Relaxed surfaces of BaGe2Mn4FeSb (P4/mmm)

Miller indices refer to the conventional cell with roughly a = 4.3 Å, c = 19.7 Å. A slab's termination, or an adsorbate's site, needn't be the most stable one. Unless it was free, the lattice is the bulk crystal's, which may come from another functional.

A (001) slab with Ge2 beyond the crystal's formula (4 Ba, 4 Fe, 10 Ge, 16 Mn and 4 Sb atoms), relaxed in r2SCAN:
38
Lattice="6.1008 0 0 0 6.1008 0 0 0 35.0591" pbc="T T F"
Ba 3.05 3.05 8.221
Ge 0 0 9.222
Ge 3.05 0 9.679
Ge 0 3.05 9.679
Mn 1.505 1.505 11.044
Mn 4.596 1.505 11.044
Mn 1.505 4.596 11.044
Mn 4.596 4.596 11.044
Ge 3.05 3.05 12.439
Fe 3.05 0 12.52
Fe 0 3.05 12.52
Ge 0 0 12.614
Mn 1.553 1.553 13.971
Mn 4.548 1.553 13.971
Mn 1.553 4.548 13.971
Mn 4.548 4.548 13.971
Sb 3.05 0 15.587
Sb 0 3.05 15.587
Ba 0 0 17.531
Ba 3.05 3.05 17.531
Sb 3.05 0 19.474
Sb 0 3.05 19.474
Mn 1.553 1.553 21.091
Mn 4.548 1.553 21.091
Mn 1.553 4.548 21.091
Mn 4.548 4.548 21.091
Ge 0 0 22.448
Fe 3.05 0 22.541
Fe 0 3.05 22.541
Ge 3.05 3.05 22.622
Mn 1.505 1.505 24.017
Mn 4.596 1.505 24.017
Mn 1.505 4.596 24.017
Mn 4.596 4.596 24.017
Ge 3.05 0 25.382
Ge 0 3.05 25.382
Ge 0 0 25.839
Ba 3.05 3.05 26.84

A (001) slab (4 Ba, 4 Fe, 8 Ge, 16 Mn and 4 Sb atoms), relaxed in r2SCAN:
36
Lattice="6.1008 0 0 0 6.1008 0 0 0 35.0591" pbc="T T F"
Ba 0 0 8.399
Sb 3.05 0 9.823
Sb 0 3.05 9.823
Mn 1.538 1.538 11.441
Mn 4.563 1.538 11.441
Mn 1.538 4.563 11.441
Mn 4.563 4.563 11.441
Ge 0 0 12.911
Fe 3.05 0 12.865
Fe 0 3.05 12.865
Ge 3.05 3.05 12.905
Mn 1.526 1.526 14.35
Mn 4.575 1.526 14.35
Mn 1.526 4.575 14.35
Mn 4.575 4.575 14.35
Ge 3.05 0 15.663
Ge 0 3.05 15.663
Ba 0 0 17.529
Ba 3.05 3.05 17.53
Ge 3.05 0 19.396
Ge 0 3.05 19.396
Mn 1.524 1.524 20.709
Mn 4.576 1.524 20.709
Mn 1.524 4.576 20.709
Mn 4.576 4.576 20.709
Ge 3.05 3.05 22.148
Ge 0 0 22.154
Fe 3.05 0 22.194
Fe 0 3.05 22.194
Mn 1.513 1.513 23.618
Mn 4.588 1.513 23.618
Mn 1.513 4.588 23.618
Mn 4.588 4.588 23.618
Sb 3.05 0 25.236
Sb 0 3.05 25.236
Ba 3.05 3.05 26.66

A (001) slab with Mn2 beyond the crystal's formula (4 Ba, 4 Fe, 8 Ge, 18 Mn and 4 Sb atoms, net moment 9.6 μB), relaxed in r2SCAN:
38
Lattice="6.1008 0 0 0 6.1008 0 0 0 35.0591" pbc="T T F"
Ba 3.05 3.05 8.163
Mn 0 0 9.131
Ge 3.05 0 9.645
Ge 0 3.05 9.645
Mn 1.557 1.557 11.062
Mn 4.544 1.557 11.062
Mn 1.557 4.544 11.062
Mn 4.544 4.544 11.062
Ge 0 0 12.493
Fe 3.05 0 12.53
Fe 0 3.05 12.53
Ge 3.05 3.05 12.573
Mn 1.511 1.511 13.979
Mn 4.589 1.511 13.979
Mn 1.511 4.589 13.979
Mn 4.589 4.589 13.979
Sb 3.05 0 15.601
Sb 0 3.05 15.601
Ba 0 0 17.53
Ba 3.05 3.05 17.529
Sb 3.05 0 19.483
Sb 0 3.05 19.483
Mn 1.518 1.518 21.103
Mn 4.583 1.518 21.103
Mn 1.518 4.583 21.103
Mn 4.583 4.583 21.103
Ge 3.05 3.05 22.511
Ge 0 0 22.562
Fe 3.05 0 22.559
Fe 0 3.05 22.559
Mn 1.557 1.557 24.032
Mn 4.543 1.557 24.032
Mn 1.557 4.543 24.032
Mn 4.543 4.543 24.032
Ge 3.05 0 25.436
Ge 0 3.05 25.436
Mn 0 0 25.549
Ba 3.05 3.05 26.871

A (001) slab with Ba beyond the crystal's formula (3 Ba, 2 Fe, 4 Ge, 8 Mn and 2 Sb atoms), relaxed in r2SCAN:
19
Lattice="4.3139 0 0 0 4.3139 0 0 0 35.0591" pbc="T T F"
Ba 0 0 8.176
Ge 2.157 2.157 9.676
Mn 2.157 0 11.058
Mn 0 2.157 11.058
Ge 0 0 12.523
Fe 2.157 2.157 12.53
Mn 2.157 0 13.97
Mn 0 2.157 13.97
Sb 2.157 2.157 15.589
Ba 0 0 17.528
Sb 2.157 2.157 19.47
Mn 2.157 0 21.089
Mn 0 2.157 21.089
Ge 0 0 22.535
Fe 2.157 2.157 22.528
Mn 2.157 0 24
Mn 0 2.157 24
Ge 2.157 2.157 25.383
Ba 0 0 26.883

A (001) slab with Sb2 beyond the crystal's formula (4 Ba, 4 Fe, 8 Ge, 16 Mn and 6 Sb atoms), relaxed in r2SCAN:
38
Lattice="6.1008 0 0 0 6.1008 0 0 0 35.0591" pbc="T T F"
Ba 3.05 3.05 8.224
Sb 0 0 9.123
Ge 3.05 0 9.681
Ge 0 3.05 9.681
Mn 1.513 1.513 11.062
Mn 4.588 1.513 11.062
Mn 1.513 4.588 11.062
Mn 4.588 4.588 11.062
Fe 3.05 0 12.515
Fe 0 3.05 12.515
Ge 3.05 3.05 12.457
Ge 0 0 12.613
Mn 1.553 1.553 13.976
Mn 4.548 1.553 13.976
Mn 1.553 4.548 13.976
Mn 4.548 4.548 13.976
Sb 3.05 0 15.59
Sb 0 3.05 15.59
Ba 0 0 17.531
Ba 3.05 3.05 17.531
Sb 3.05 0 19.471
Sb 0 3.05 19.471
Mn 1.552 1.552 21.085
Mn 4.548 1.552 21.085
Mn 1.552 4.548 21.085
Mn 4.548 4.548 21.085
Ge 0 0 22.449
Fe 3.05 0 22.546
Fe 0 3.05 22.546
Ge 3.05 3.05 22.603
Mn 1.513 1.513 23.999
Mn 4.588 1.513 23.999
Mn 1.513 4.588 23.999
Mn 4.588 4.588 23.999
Ge 3.05 0 25.38
Ge 0 3.05 25.38
Sb 0 0 25.938
Ba 3.05 3.05 26.837
